Relaxed crystal structures

KPdO3 (R-3), relaxed in r2SCAN:
{"group": "R-3", "cell": {"a": 5.298, "c": 18.009}, "sites": [["K", "6c", 0, 0, 0.356], ["Pd", "6c", 0, 0, 0.1656], ["O", "18f", 0.3303, 0.0519, 0.2276]]}

HgPdO3 (Cmmm), relaxed in r2SCAN:
{"group": "Cmmm", "cell": {"a": 7.465, "b": 10.793, "c": 3.105}, "sites": [["Hg", "2a", 0, 0, 0], ["Hg", "2b", 0.5, 0, 0], ["Pd", "4f", 0.25, 0.25, 0.5], ["O", "8p", 0.2164, 0.135, 0], ["O", "4j", 0, 0.3241, 0.5]]}

SrPdO3 (Pm-3m), no spin, relaxed in r2SCAN:
{"group": "Pm-3m", "cell": {"a": 3.968}, "sites": [["Sr", "1b", 0.5, 0.5, 0.5], ["Pd", "1a", 0, 0, 0], ["O", "3d", 0.5, 0, 0]]}

Ag2Pd3O8 (C2/m), relaxed in r2SCAN:
{"group": "C2/m", "cell": {"a": 10.71, "b": 6.099, "c": 5.164, "beta": 106.54}, "sites": [["Ag", "4i", 0.7163, 0, 0.6153], ["Pd", "2c", 0, 0, 0.5], ["Pd", "4g", 0, 0.254, 0], ["O", "8j", 0.1124, 0.2215, 0.3801], ["O", "4i", 0.0989, 0, 0.8934], ["O", "4i", 0.603, 0, 0.9247]]}

AgPdO3 (Im-3), relaxed in r2SCAN:
{"group": "Im-3", "cell": {"a": 7.638}, "sites": [["Ag", "2a", 0, 0, 0], ["Ag", "6b", 0, 0.5, 0.5], ["Pd", "8c", 0.25, 0.25, 0.25], ["O", "24g", 0, 0.1789, 0.3058]]}

Ag3Pd3O8 (R-3m), relaxed in r2SCAN:
{"group": "R-3m", "cell": {"a": 6.105, "c": 16.632}, "sites": [["Ag", "3b", 0, 0, 0.5], ["Ag", "6c", 0, 0, 0.1352], ["Pd", "9e", 0.5, 0, 0], ["O", "6c", 0, 0, 0.2717], ["O", "18h", 0.4831, 0.5169, 0.2672]]}

Ag3Pd3O8 (R-3m), relaxed in r2SCAN:
{"group": "R-3m", "cell": {"a": 6.005, "c": 18.351}, "sites": [["Ag", "9e", 0.5, 0, 0], ["Pd", "9d", 0.5, 0, 0.5], ["O", "6c", 0, 0, 0.1108], ["O", "18h", 0.5069, 0.4931, 0.1103]]}

Ag3Pd3O8 (R-3m), relaxed in r2SCAN:
{"group": "R-3m", "cell": {"a": 6.008, "c": 16.582}, "sites": [["Ag", "9d", 0.5, 0, 0.5], ["Pd", "9e", 0.5, 0, 0], ["O", "6c", 0, 0, 0.2718], ["O", "18h", 0.4903, 0.5097, 0.267]]}

AgPdO3 (Cmmm), relaxed in PBEsol:
{"group": "Cmmm", "cell": {"a": 7.226, "b": 10.368, "c": 3.102}, "sites": [["Ag", "2a", 0, 0, 0], ["Ag", "2b", 0.5, 0, 0], ["Pd", "4f", 0.25, 0.25, 0.5], ["O", "8p", 0.2086, 0.1309, 0], ["O", "4j", 0, 0.3362, 0.5]]}

AgPdO3 (R-3), relaxed in PBEsol:
{"group": "R-3", "cell": {"a": 5.23, "c": 15.093}, "sites": [["Ag", "6c", 0, 0, 0.3595], ["Pd", "6c", 0, 0, 0.1615], ["O", "18f", 0.3199, 0.0307, 0.2405]]}

Ag3Pd4O12 (Immm), relaxed in PBEsol:
{"group": "Immm", "cell": {"a": 7.177, "b": 10.24, "c": 6.138}, "sites": [["Ag", "2a", 0, 0, 0], ["Ag", "2c", 0.5, 0.5, 0], ["Ag", "2d", 0.5, 0, 0.5], ["Pd", "8k", 0.25, 0.25, 0.25], ["O", "8n", 0.2086, 0.1299, 0], ["O", "8n", 0.2947, 0.3692, 0], ["O", "8l", 0, 0.3367, 0.24]]}

PbPdO3 (Fd-3m), relaxed in PBEsol:
{"group": "Fd-3m", "origin": 2, "cell": {"a": 10.233}, "sites": [["Pb", "16d", 0.5, 0.5, 0.5], ["Pd", "16c", 0, 0, 0], ["O", "48f", 0.3294, 0.125, 0.125]]}

Ag3Pd5O12 (Immm), relaxed in r2SCAN:
{"group": "Immm", "cell": {"a": 7.271, "b": 10.304, "c": 6.183}, "sites": [["Ag", "2a", 0, 0, 0], ["Pd", "2c", 0.5, 0.5, 0], ["Ag", "2d", 0.5, 0, 0.5], ["Ag", "2b", 0, 0.5, 0.5], ["Pd", "8k", 0.25, 0.25, 0.25], ["O", "8n", 0.2078, 0.1308, 0], ["O", "8n", 0.2988, 0.3715, 0], ["O", "8l", 0, 0.3361, 0.2471]]}
